Relaxed structures from a DFT study of Cr on Ni's site at the antiphase boundary on (110) in NiAl (Pm-3m)

They can include metastable forms and reference structures, such as a clean host or a free molecule. Learned potentials proposed many of the starting structures, and made any amorphous part.

A guest at one site (Al72CrNi71, net moment 3.7 μB), relaxed in r2SCAN:
144
Lattice="0 8.1003 0 -8.5917 0 0 -1.4319 -2.842 24.3886" pbc="T T T"
Al -7.118 0.418 0.881
Al -4.301 0.417 0.946
Al -1.483 0.418 0.881
Ni -5.72 2.449 0.941
Ni -2.884 2.45 0.94
Al -7.165 4.467 0.949
Al -4.301 4.468 0.942
Al -1.436 4.467 0.949
Ni -5.719 6.487 0.94
Ni -2.882 6.487 0.94
Ni -8.597 2.404 0.992
Ni -8.597 6.531 0.99
Cr -8.597 0.415 2.978
Ni -5.768 0.414 2.981
Ni -2.834 0.414 2.98
Al -4.301 2.426 2.979
Al -7.114 2.501 2.979
Al -1.488 2.502 2.979
Ni -8.597 4.464 2.98
Ni -5.699 4.465 2.98
Ni -2.903 4.465 2.98
Al -7.115 6.43 2.978
Al -1.487 6.43 2.978
Al -4.301 6.506 2.978
Al -4.301 0.422 5.016
Ni -8.597 2.408 4.963
Ni -5.719 2.452 5.016
Ni -2.884 2.453 5.016
Al -7.166 4.471 5.013
Al -4.301 4.473 5.02
Al -1.437 4.471 5.013
Ni -8.597 6.533 4.963
Ni -5.72 6.491 5.014
Ni -2.882 6.491 5.013
Al -7.121 0.422 5.08
Al -1.483 0.423 5.08
Al -7.168 2.456 7.034
Al -4.301 2.455 7.043
Al -1.434 2.456 7.034
Ni -8.598 4.484 7.014
Ni -5.734 4.485 7.042
Ni -2.871 4.484 7.043
Al -7.168 6.498 7.033
Al -4.301 6.501 7.041
Al -1.435 6.498 7.033
Ni -8.599 0.433 7.073
Ni -5.723 0.435 7.072
Ni -2.881 0.434 7.072
Al -7.164 0.406 9.082
Al -4.301 0.406 9.09
Al -1.439 0.406 9.083
Ni -8.598 2.425 9.063
Ni -5.737 2.432 9.063
Ni -2.866 2.432 9.063
Al -7.171 4.456 9.064
Al -4.302 4.456 9.071
Al -1.432 4.456 9.064
Ni -8.597 6.487 9.06
Ni -5.737 6.48 9.062
Ni -2.867 6.479 9.061
Al -7.166 2.431 11.046
Al -4.302 2.431 11.045
Al -1.437 2.431 11.046
Al -7.167 6.478 11.044
Al -4.301 6.477 11.044
Al -1.436 6.478 11.043
Ni -8.596 0.399 11.086
Ni -5.733 0.396 11.088
Ni -2.868 0.398 11.088
Ni -8.596 4.449 11.074
Ni -5.736 4.449 11.073
Ni -2.866 4.45 11.072
Ni -7.166 -0.378 13.203
Ni -4.3 -0.377 13.203
Ni -1.435 -0.378 13.202
Al -8.596 1.643 13.238
Al -5.732 1.643 13.238
Al -2.867 1.643 13.239
Ni -7.164 3.675 13.2
Ni -4.3 3.676 13.197
Ni -1.437 3.675 13.2
Al -8.596 5.692 13.234
Al -5.732 5.693 13.233
Al -2.868 5.693 13.234
Al -8.597 -0.384 15.207
Al -5.732 -0.385 15.206
Al -2.867 -0.384 15.206
Ni -7.163 1.642 15.222
Ni -4.3 1.639 15.222
Ni -1.436 1.642 15.222
Al -8.596 3.665 15.205
Al -5.731 3.665 15.204
Al -2.868 3.665 15.205
Ni -7.163 5.692 15.216
Ni -4.3 5.69 15.217
Ni -1.436 5.691 15.216
Ni -7.163 -0.414 17.229
Ni -4.299 -0.413 17.23
Ni -1.436 -0.416 17.232
Al -8.597 1.618 17.245
Al -5.732 1.618 17.247
Al -2.867 1.618 17.245
Ni -7.163 3.636 17.229
Ni -4.299 3.637 17.228
Ni -1.436 3.638 17.23
Al -8.596 5.668 17.238
Al -5.732 5.668 17.238
Al -2.868 5.668 17.238
Al -8.596 -0.402 19.257
Al -5.732 -0.402 19.256
Al -2.868 -0.402 19.257
Ni -7.167 1.622 19.273
Ni -4.297 1.623 19.272
Ni -1.436 1.622 19.273
Al -8.596 3.646 19.256
Al -5.732 3.646 19.256
Al -2.868 3.646 19.256
Ni -7.164 5.672 19.256
Ni -4.3 5.673 19.257
Ni -1.436 5.673 19.258
Al -8.594 -2.422 21.275
Al -5.733 -2.423 21.268
Al -2.871 -2.423 21.275
Ni -7.167 -0.394 21.28
Ni -4.297 -0.394 21.279
Ni -1.437 -0.402 21.28
Al -8.602 1.628 21.294
Al -5.732 1.628 21.287
Al -2.863 1.628 21.294
Ni -7.168 3.653 21.279
Ni -4.297 3.652 21.279
Ni -1.437 3.66 21.278
Ni -7.152 -2.424 23.281
Ni -4.312 -2.425 23.282
Ni -1.436 -2.425 23.281
Al -8.599 -0.395 23.309
Al -5.733 -0.397 23.3
Al -2.866 -0.395 23.309
Ni -7.165 1.626 23.311
Ni -4.3 1.626 23.311
Ni -1.437 1.626 23.339
Al -8.599 3.647 23.308
Al -5.733 3.649 23.3
Al -2.866 3.647 23.308

A guest at one site (Al72CrNi71, net moment 3.7 μB), relaxed in r2SCAN:
144
Lattice="0 8.1003 0 -8.5917 0 0 -1.4319 -2.842 24.3886" pbc="T T T"
Al -7.165 0.415 0.947
Al -4.301 0.415 0.947
Al -1.437 0.415 0.947
Ni -8.597 2.439 0.953
Ni -5.733 2.441 0.953
Ni -2.869 2.441 0.954
Al -7.165 4.465 0.952
Al -4.301 4.465 0.954
Al -1.437 4.465 0.952
Ni -8.597 6.49 0.953
Ni -5.733 6.49 0.951
Ni -2.869 6.491 0.952
Ni -8.597 0.407 2.97
Ni -5.734 0.406 2.967
Ni -2.869 0.407 2.968
Al -7.165 2.433 2.973
Al -4.301 2.434 2.973
Al -1.436 2.434 2.974
Ni -8.597 4.457 2.978
Ni -5.736 4.456 2.979
Ni -2.866 4.457 2.978
Al -7.166 6.483 2.972
Al -4.301 6.482 2.971
Al -1.436 6.483 2.972
Al -7.165 0.408 4.994
Al -4.302 0.408 4.988
Al -1.438 0.408 4.994
Ni -8.597 2.432 4.993
Ni -5.735 2.434 4.993
Ni -2.868 2.433 4.992
Al -7.168 4.457 5.005
Al -4.301 4.457 4.999
Al -1.435 4.457 5.004
Ni -8.597 6.485 4.991
Ni -5.736 6.481 4.986
Ni -2.867 6.481 4.986
Ni -8.598 0.407 7.014
Ni -5.725 0.413 7.009
Ni -2.878 0.412 7.009
Al -7.166 2.432 7.019
Al -4.301 2.432 7.016
Al -1.436 2.432 7.019
Ni -8.598 4.46 7.045
Ni -5.732 4.462 7.028
Ni -2.872 4.461 7.028
Al -7.168 6.478 7.016
Al -4.301 6.482 7.004
Al -1.435 6.477 7.016
Al -7.133 0.381 9.007
Al -1.469 0.382 9.006
Ni -5.728 2.412 9.045
Ni -2.876 2.412 9.045
Al -4.302 4.43 9.05
Ni -5.717 6.454 9.025
Ni -2.884 6.454 9.026
Al -4.302 0.386 9.058
Ni -8.597 2.385 9.069
Al -7.161 4.43 9.054
Al -1.442 4.429 9.055
Ni -8.599 6.468 9.074
Al -4.301 2.383 11.039
Al -7.145 2.471 11.046
Al -1.458 2.472 11.045
Al -7.092 6.373 11.027
Al -1.512 6.373 11.028
Al -4.302 6.482 11.03
Ni -5.779 0.384 11.071
Ni -2.822 0.384 11.069
Ni -8.596 4.443 11.067
Ni -5.687 4.422 11.076
Ni -2.915 4.422 11.077
Cr -8.598 0.313 11.15
Ni -7.165 -0.376 13.207
Ni -1.437 -0.378 13.209
Ni -4.3 -0.349 13.189
Al -5.753 1.651 13.24
Al -2.846 1.651 13.239
Ni -7.147 3.727 13.203
Ni -4.301 3.656 13.206
Ni -1.454 3.726 13.204
Al -8.596 5.727 13.227
Al -5.707 5.706 13.248
Al -2.893 5.705 13.249
Al -8.596 1.722 13.3
Al -8.596 -0.36 15.215
Al -5.726 -0.361 15.216
Al -2.874 -0.362 15.216
Ni -7.155 1.668 15.249
Ni -4.299 1.662 15.219
Ni -1.445 1.667 15.248
Al -8.596 3.701 15.214
Al -5.729 3.686 15.216
Al -2.87 3.686 15.217
Ni -7.155 5.719 15.228
Ni -4.3 5.71 15.239
Ni -1.444 5.718 15.228
Ni -7.163 -0.392 17.239
Ni -4.299 -0.39 17.24
Ni -1.435 -0.391 17.239
Ni -7.161 3.667 17.239
Ni -4.299 3.659 17.246
Ni -1.438 3.667 17.24
Al -8.596 5.692 17.249
Al -8.596 1.644 17.258
Al -5.729 1.64 17.258
Al -2.872 1.64 17.258
Al -5.731 5.691 17.256
Al -2.869 5.691 17.255
Al -8.596 -0.387 19.268
Al -5.732 -0.387 19.268
Al -2.868 -0.387 19.268
Ni -7.164 1.636 19.28
Ni -4.3 1.639 19.28
Ni -1.436 1.636 19.279
Al -8.596 3.661 19.268
Al -5.733 3.662 19.27
Al -2.867 3.662 19.27
Ni -7.166 5.686 19.273
Ni -4.3 5.688 19.278
Ni -1.435 5.686 19.273
Al -8.597 -2.414 21.293
Al -5.733 -2.413 21.293
Al -2.868 -2.413 21.294
Ni -7.166 -0.388 21.294
Ni -4.3 -0.386 21.293
Ni -1.435 -0.388 21.293
Al -8.597 1.637 21.297
Al -5.734 1.637 21.297
Al -2.867 1.637 21.297
Ni -7.165 3.664 21.295
Ni -4.3 3.664 21.292
Ni -1.436 3.664 21.295
Ni -7.164 -2.419 23.311
Ni -4.301 -2.421 23.312
Ni -1.436 -2.419 23.311
Al -8.597 -0.394 23.317
Al -5.732 -0.395 23.317
Al -2.869 -0.394 23.317
Ni -7.164 1.632 23.318
Ni -4.301 1.63 23.316
Ni -1.437 1.631 23.318
Al -8.597 3.656 23.317
Al -5.732 3.656 23.317
Al -2.869 3.655 23.317

A guest at one site (Al72CrNi71, net moment 3.6 μB), relaxed in r2SCAN:
144
Lattice="0 8.1003 0 -8.5917 0 0 -1.4319 -2.842 24.3886" pbc="T T T"
Al -7.164 0.415 0.946
Al -4.301 0.415 0.946
Al -1.437 0.415 0.947
Ni -8.597 2.441 0.94
Ni -5.733 2.442 0.939
Ni -2.869 2.443 0.94
Al -7.165 4.468 0.948
Al -4.301 4.469 0.947
Al -1.436 4.468 0.948
Ni -8.597 6.491 0.958
Ni -5.736 6.492 0.958
Ni -2.866 6.492 0.957
Ni -8.597 0.423 2.966
Ni -5.736 0.413 2.968
Ni -2.866 0.413 2.968
Al -7.163 2.442 2.959
Al -4.301 2.441 2.951
Al -1.439 2.442 2.959
Ni -8.597 4.461 2.97
Ni -5.735 4.468 2.97
Ni -2.866 4.467 2.969
Al -7.171 6.492 2.983
Al -4.301 6.492 2.975
Al -1.431 6.492 2.982
Al -7.167 0.417 4.996
Al -4.301 0.419 4.991
Al -1.436 0.417 4.995
Ni -8.597 2.446 4.961
Ni -5.72 2.446 4.961
Ni -2.882 2.445 4.961
Al -7.168 4.477 4.999
Al -4.301 4.474 4.992
Al -1.435 4.476 4.999
Ni -8.597 6.499 5.033
Ni -5.732 6.497 5
Ni -2.87 6.496 5
Al -7.115 2.452 6.946
Al -1.487 2.452 6.946
Ni -5.721 0.426 7.02
Ni -2.881 0.427 7.02
Al -4.301 2.451 7.015
Ni -5.719 4.488 7.022
Ni -2.885 4.489 7.023
Al -7.164 6.498 7.026
Al -4.301 6.503 7.021
Al -1.438 6.497 7.027
Ni -8.598 0.463 7.061
Ni -8.597 4.436 7.077
Cr -8.597 2.425 9.025
Ni -5.767 2.431 9.049
Ni -2.836 2.432 9.047
Al -7.115 0.348 9.065
Al -1.488 0.348 9.065
Al -4.301 0.419 9.064
Al -4.301 4.445 9.065
Al -7.119 4.512 9.07
Al -1.484 4.512 9.071
Ni -8.597 6.483 9.055
Ni -5.704 6.481 9.063
Ni -2.899 6.481 9.062
Ni -8.597 0.452 11.031
Al -4.301 2.432 11.038
Ni -8.595 4.425 11.046
Ni -5.717 0.396 11.09
Ni -2.884 0.395 11.089
Al -7.126 2.439 11.101
Al -1.477 2.439 11.101
Ni -5.721 4.462 11.089
Ni -2.882 4.463 11.089
Al -7.174 6.487 11.053
Al -4.301 6.483 11.056
Al -1.429 6.487 11.053
Ni -7.176 -0.368 13.198
Ni -4.302 -0.381 13.214
Ni -1.424 -0.369 13.198
Ni -7.156 3.678 13.223
Ni -4.3 3.675 13.208
Ni -1.446 3.678 13.222
Al -8.596 5.684 13.234
Al -5.734 5.698 13.245
Al -2.866 5.699 13.245
Al -8.596 1.649 13.251
Al -5.724 1.639 13.255
Al -2.876 1.638 13.255
Al -8.596 -0.385 15.211
Al -5.735 -0.386 15.213
Al -2.865 -0.386 15.212
Ni -7.163 1.64 15.233
Ni -4.3 1.64 15.234
Ni -1.437 1.64 15.233
Al -8.596 3.666 15.22
Al -5.73 3.667 15.22
Al -2.87 3.667 15.219
Ni -7.166 5.693 15.223
Ni -4.3 5.692 15.229
Ni -1.434 5.693 15.224
Ni -7.165 -0.42 17.235
Ni -4.299 -0.415 17.236
Ni -1.434 -0.42 17.237
Ni -7.163 3.631 17.244
Ni -4.3 3.635 17.242
Ni -1.436 3.631 17.244
Al -8.596 1.615 17.253
Al -5.733 1.615 17.255
Al -2.868 1.615 17.254
Al -8.596 5.663 17.25
Al -5.734 5.666 17.25
Al -2.867 5.665 17.25
Al -8.596 -0.405 19.264
Al -5.732 -0.405 19.263
Al -2.869 -0.405 19.264
Ni -7.165 1.62 19.277
Ni -4.3 1.621 19.277
Ni -1.436 1.619 19.275
Al -8.596 3.645 19.269
Al -5.733 3.645 19.268
Al -2.867 3.645 19.269
Ni -7.164 5.671 19.275
Ni -4.3 5.67 19.272
Ni -1.436 5.672 19.273
Al -8.597 -2.423 21.292
Al -5.732 -2.423 21.291
Al -2.868 -2.424 21.292
Ni -7.164 -0.395 21.285
Ni -4.301 -0.397 21.287
Ni -1.437 -0.395 21.286
Al -8.597 1.629 21.293
Al -5.732 1.627 21.293
Al -2.868 1.628 21.293
Ni -7.164 3.655 21.294
Ni -4.301 3.653 21.293
Ni -1.437 3.656 21.294
Ni -7.164 -2.426 23.311
Ni -4.3 -2.425 23.311
Ni -1.437 -2.424 23.314
Al -8.596 -0.4 23.308
Al -5.733 -0.4 23.309
Al -2.869 -0.4 23.308
Ni -7.164 1.625 23.311
Ni -4.301 1.626 23.313
Ni -1.437 1.622 23.314
Al -8.597 3.65 23.317
Al -5.733 3.651 23.319
Al -2.868 3.65 23.317

A guest at one site (Al72CrNi71, net moment 3.7 μB), relaxed in r2SCAN:
144
Lattice="0 8.1003 0 -8.5917 0 0 -1.4319 -2.842 24.3886" pbc="T T T"
Al -7.162 0.419 0.939
Al -4.301 0.419 0.931
Al -1.439 0.419 0.939
Ni -8.597 2.437 0.943
Ni -5.736 2.447 0.946
Ni -2.865 2.447 0.945
Al -4.3 4.47 0.948
Ni -8.597 6.5 0.944
Ni -5.736 6.493 0.945
Ni -2.866 6.493 0.945
Al -7.17 4.469 0.955
Al -1.432 4.469 0.955
Ni -8.596 0.418 2.95
Ni -5.721 0.419 2.95
Ni -2.88 0.418 2.951
Al -7.169 2.449 2.971
Al -4.3 2.446 2.961
Al -1.432 2.449 2.971
Ni -8.597 4.471 3.002
Ni -5.734 4.468 2.975
Ni -2.867 4.467 2.976
Al -7.168 6.491 2.972
Al -4.301 6.492 2.961
Al -1.433 6.491 2.971
Al -7.119 0.424 4.939
Al -1.482 0.424 4.939
Al -4.301 0.424 5.002
Ni -8.597 2.411 5.038
Ni -5.72 2.454 4.982
Ni -2.883 2.454 4.982
Al -7.165 4.475 5.002
Al -4.301 4.473 4.995
Al -1.437 4.475 5.002
Ni -8.597 6.542 5.04
Ni -5.717 6.493 4.983
Ni -2.884 6.494 4.983
Cr -8.596 0.427 7.047
Ni -5.772 0.434 7.04
Ni -2.832 0.434 7.038
Al -4.301 2.436 7.025
Al -7.117 2.515 7.024
Al -1.486 2.515 7.024
Ni -8.598 4.485 7.036
Ni -5.698 4.482 7.037
Ni -2.906 4.482 7.036
Al -7.112 6.44 7.026
Al -1.49 6.44 7.026
Al -4.301 6.518 7.025
Ni -8.597 2.39 9.024
Ni -8.597 6.519 9.019
Al -7.114 0.401 9.14
Al -4.301 0.404 9.072
Al -1.489 0.402 9.139
Ni -5.723 2.433 9.065
Ni -2.881 2.433 9.066
Al -7.165 4.455 9.068
Al -4.301 4.451 9.076
Al -1.438 4.455 9.069
Ni -5.717 6.472 9.069
Ni -2.885 6.472 9.068
Al -7.168 2.431 11.046
Al -1.434 2.431 11.046
Al -7.167 6.471 11.045
Al -1.436 6.471 11.044
Ni -8.597 0.397 11.1
Ni -5.718 0.391 11.108
Ni -2.884 0.39 11.108
Al -4.302 2.427 11.054
Ni -8.597 4.45 11.057
Ni -5.734 4.445 11.077
Ni -2.868 4.444 11.078
Al -4.301 6.471 11.054
Ni -7.166 -0.383 13.207
Ni -4.301 -0.38 13.213
Ni -1.436 -0.383 13.207
Al -8.596 1.642 13.243
Al -5.734 1.642 13.247
Al -2.866 1.643 13.247
Ni -7.166 3.678 13.197
Ni -4.301 3.673 13.206
Ni -1.435 3.678 13.197
Al -8.596 5.69 13.237
Al -5.732 5.691 13.24
Al -2.868 5.691 13.24
Al -8.596 -0.387 15.212
Al -5.733 -0.387 15.213
Al -2.868 -0.386 15.213
Ni -7.166 1.637 15.228
Ni -4.3 1.641 15.228
Ni -1.434 1.637 15.228
Al -8.596 3.663 15.208
Al -5.735 3.664 15.209
Al -2.866 3.663 15.208
Ni -7.165 5.687 15.222
Ni -4.3 5.689 15.224
Ni -1.435 5.687 15.224
Ni -7.165 -0.415 17.237
Ni -4.299 -0.413 17.237
Ni -1.435 -0.416 17.235
Al -5.733 1.618 17.25
Al -2.868 1.618 17.249
Ni -7.164 3.637 17.235
Ni -4.3 3.637 17.231
Ni -1.436 3.637 17.234
Al -8.596 5.667 17.247
Al -5.732 5.668 17.246
Al -2.869 5.668 17.247
Al -8.596 1.618 17.25
Al -8.597 -0.401 19.263
Al -5.732 -0.402 19.263
Al -2.868 -0.402 19.263
Ni -7.163 1.624 19.274
Ni -4.301 1.622 19.273
Ni -1.437 1.624 19.272
Al -8.597 3.648 19.262
Al -5.732 3.648 19.261
Al -2.868 3.647 19.262
Ni -7.164 5.674 19.267
Ni -4.301 5.672 19.269
Ni -1.437 5.674 19.268
Al -8.597 -2.422 21.285
Al -5.733 -2.422 21.285
Al -2.869 -2.421 21.285
Ni -7.164 -0.395 21.287
Ni -4.301 -0.394 21.289
Ni -1.437 -0.396 21.289
Al -8.598 1.629 21.291
Al -5.733 1.629 21.293
Al -2.868 1.629 21.291
Ni -7.164 3.655 21.287
Ni -4.3 3.655 21.287
Ni -1.437 3.658 21.29
Ni -7.165 -2.423 23.301
Ni -4.3 -2.422 23.301
Ni -1.437 -2.423 23.305
Al -8.596 -0.397 23.311
Al -5.733 -0.396 23.312
Al -2.868 -0.396 23.311
Ni -7.167 1.627 23.315
Ni -4.298 1.628 23.314
Ni -1.436 1.627 23.315
Al -8.596 3.652 23.311
Al -5.733 3.652 23.311
Al -2.869 3.652 23.311

A guest at one site (Al72CrNi71, net moment 3.7 μB), relaxed in r2SCAN:
144
Lattice="0 8.1003 0 -8.5917 0 0 -1.4319 -2.842 24.3886" pbc="T T T"
Al -7.114 0.354 0.954
Al -4.301 0.431 0.953
Al -1.488 0.354 0.954
Cr -8.597 2.44 0.953
Ni -5.77 2.441 0.957
Ni -2.833 2.441 0.955
Al -7.114 4.527 0.953
Al -4.301 4.451 0.953
Al -1.487 4.527 0.954
Ni -8.597 6.491 0.955
Ni -5.698 6.491 0.958
Ni -2.905 6.491 0.957
Ni -8.597 0.451 2.944
Ni -8.596 4.424 2.945
Ni -5.718 0.407 2.997
Ni -2.882 0.407 2.997
Al -4.301 2.44 2.986
Ni -5.72 4.469 2.995
Ni -2.883 4.469 2.996
Al -7.165 6.49 2.983
Al -4.301 6.49 2.991
Al -1.436 6.49 2.983
Al -7.119 2.44 3.051
Al -1.483 2.44 3.05
Al -7.168 0.418 5.016
Al -4.301 0.42 5.025
Al -1.434 0.417 5.016
Ni -8.597 2.447 5.033
Ni -5.721 2.447 5.031
Ni -2.882 2.446 5.032
Al -7.168 4.476 5.016
Al -4.301 4.474 5.025
Al -1.435 4.476 5.016
Ni -8.597 6.496 4.976
Ni -5.734 6.497 5.003
Ni -2.869 6.497 5.004
Ni -8.597 0.44 7.05
Ni -2.867 0.431 7.049
Al -7.163 2.453 7.041
Al -4.301 2.452 7.049
Al -1.44 2.452 7.041
Ni -5.737 4.486 7.049
Ni -2.867 4.486 7.049
Al -7.17 6.502 7.024
Al -4.301 6.502 7.031
Al -1.432 6.502 7.024
Ni -5.738 0.432 7.051
Ni -8.598 4.478 7.05
Al -7.166 0.405 9.072
Al -4.301 0.405 9.071
Al -1.437 0.405 9.072
Ni -8.598 2.432 9.062
Ni -5.734 2.431 9.064
Ni -2.868 2.431 9.065
Al -7.166 4.457 9.072
Al -4.301 4.457 9.072
Al -1.437 4.458 9.072
Ni -8.598 6.481 9.052
Ni -5.736 6.481 9.052
Ni -2.867 6.482 9.051
Al -7.165 2.43 11.044
Al -4.302 2.43 11.044
Al -1.437 2.43 11.044
Al -7.166 6.48 11.039
Al -4.301 6.48 11.037
Al -1.437 6.481 11.039
Ni -8.596 0.402 11.075
Ni -5.733 0.398 11.075
Ni -2.869 0.399 11.076
Ni -8.597 4.448 11.076
Ni -5.733 4.449 11.077
Ni -2.868 4.449 11.077
Ni -7.165 -0.375 13.193
Ni -4.301 -0.376 13.194
Ni -1.436 -0.375 13.194
Al -8.596 1.644 13.235
Al -5.731 1.643 13.234
Al -2.868 1.644 13.235
Ni -7.163 3.675 13.199
Ni -4.301 3.674 13.2
Ni -1.437 3.675 13.199
Al -8.596 5.692 13.232
Al -5.732 5.694 13.231
Al -2.868 5.693 13.232
Al -8.596 -0.384 15.198
Al -5.732 -0.385 15.198
Al -2.868 -0.384 15.197
Ni -7.163 1.64 15.217
Ni -4.3 1.641 15.218
Ni -1.436 1.639 15.218
Al -8.597 3.665 15.204
Al -5.732 3.666 15.206
Al -2.867 3.666 15.204
Ni -7.164 5.69 15.215
Ni -4.3 5.692 15.216
Ni -1.435 5.693 15.217
Ni -7.164 -0.413 17.217
Ni -4.299 -0.413 17.217
Ni -1.436 -0.413 17.22
Al -8.596 1.619 17.239
Al -5.732 1.62 17.24
Al -2.868 1.619 17.239
Ni -7.167 3.637 17.233
Ni -4.297 3.637 17.232
Ni -1.436 3.636 17.233
Al -8.596 5.667 17.239
Al -5.732 5.667 17.239
Al -2.868 5.667 17.239
Al -8.593 -0.403 19.246
Al -5.732 -0.403 19.238
Al -2.871 -0.403 19.246
Ni -7.167 1.625 19.261
Ni -4.297 1.624 19.26
Ni -1.437 1.616 19.26
Al -8.601 3.647 19.264
Al -5.732 3.648 19.257
Al -2.863 3.647 19.264
Ni -7.167 5.67 19.26
Ni -4.297 5.67 19.26
Ni -1.436 5.679 19.259
Al -8.599 -2.426 21.284
Al -5.733 -2.424 21.275
Al -2.866 -2.426 21.283
Ni -7.152 -0.395 21.257
Ni -4.313 -0.395 21.258
Ni -1.436 -0.395 21.257
Al -8.6 1.632 21.284
Al -5.733 1.631 21.275
Al -2.865 1.632 21.284
Ni -7.165 3.655 21.287
Ni -4.299 3.655 21.288
Ni -1.437 3.656 21.314
Al -8.549 -0.398 23.244
Al -2.916 -0.398 23.244
Ni -7.15 -2.43 23.298
Ni -4.314 -2.429 23.299
Al -5.733 -0.399 23.309
Ni -7.151 1.632 23.298
Ni -4.315 1.632 23.298
Al -8.596 3.651 23.313
Al -5.733 3.652 23.306
Al -2.869 3.651 23.313
Ni -1.437 -2.385 23.351
Ni -1.436 1.587 23.352
